Relaxed surfaces of TiB (Pnma)

Miller indices refer to the conventional cell with roughly a = 6.1 Å, b = 3.1 Å, c = 4.6 Å. A slab's termination, or an adsorbate's site, needn't be the most stable one. Unless it was free, the lattice is the bulk crystal's, which may come from another functional.

A (100) slab (8 B and 8 Ti atoms), relaxed in r2SCAN:
16
Lattice="3.0476 0 0 0 4.5575 0 0 0 26.0209" pbc="T T F"
Ti 2.286 2.824 7.514
B 2.286 0.405 8.338
B 0.762 4.158 8.528
Ti 0.762 1.754 9.494
Ti 2.286 3.985 10.429
B 2.286 1.82 11.313
B 0.762 2.728 11.664
Ti 0.762 0.557 12.566
Ti 2.286 2.836 13.455
B 2.286 0.449 14.356
B 0.762 4.098 14.708
Ti 0.762 1.706 15.592
Ti 2.286 4.033 16.527
B 2.286 1.879 17.493
B 0.762 2.683 17.683
Ti 0.762 0.545 18.507

A (100) slab with CO added as an adsorbate (32 B, 1 C, 1 O and 32 Ti atoms), relaxed in r2SCAN with the first 32 atoms held:
66
Lattice="6.0953 4.5575 0 -6.0953 4.5575 0 0 0 26.0209" pbc="T T F"
Ti -0.762 2.824 6.264
Ti 2.286 2.824 6.264
Ti -0.762 7.382 6.264
Ti 2.286 7.382 6.264
B -3.81 4.962 7.088
B -0.762 4.962 7.088
B 2.286 4.962 7.088
B 5.333 4.962 7.088
B -5.333 4.158 7.278
B -2.286 4.158 7.278
B 0.762 4.158 7.278
B 3.81 4.158 7.278
Ti -2.286 1.754 8.244
Ti 0.762 1.754 8.244
Ti -2.286 6.312 8.244
Ti 0.762 6.312 8.244
Ti -3.81 3.985 9.179
Ti -0.762 3.985 9.179
Ti 2.286 3.985 9.179
Ti -0.762 8.542 9.179
B -0.762 1.82 10.063
B 2.286 1.82 10.063
B -0.762 6.377 10.063
B 2.286 6.377 10.063
B -2.286 2.728 10.414
B 0.762 2.728 10.414
B -2.286 7.285 10.414
B 0.762 7.285 10.414
Ti -5.333 5.115 11.316
Ti -2.286 5.115 11.316
Ti 0.762 5.115 11.316
Ti 3.81 5.115 11.316
Ti -0.76 2.83 12.208
Ti 2.286 2.832 12.212
Ti -0.764 7.387 12.208
Ti 2.286 7.394 12.207
B -3.81 5.017 13.095
B -0.76 5.003 13.109
B 2.286 5.004 13.095
B 5.331 5.003 13.109
B -5.342 4.101 13.445
B -2.278 4.101 13.445
B 0.76 4.1 13.46
B 3.811 4.1 13.46
Ti -2.265 1.715 14.364
Ti 0.73 1.7 14.371
Ti -2.254 6.258 14.371
Ti 0.741 6.272 14.364
Ti -3.81 3.99 15.17
Ti 2.286 3.989 15.23
Ti -0.742 4.031 15.29
Ti 5.313 4.031 15.29
B 2.286 6.233 15.977
B 2.286 1.91 16.265
B -0.793 1.895 16.377
B -0.731 6.453 16.377
B -2.415 2.678 16.513
B 0.747 2.691 16.475
B -2.271 7.248 16.475
B 0.892 7.235 16.513
C -3.81 3.224 17.288
Ti -5.191 5.045 17.287
Ti -2.428 5.045 17.287
Ti 0.812 5.029 17.261
Ti 3.759 5.029 17.261
O -3.81 4.097 18.455
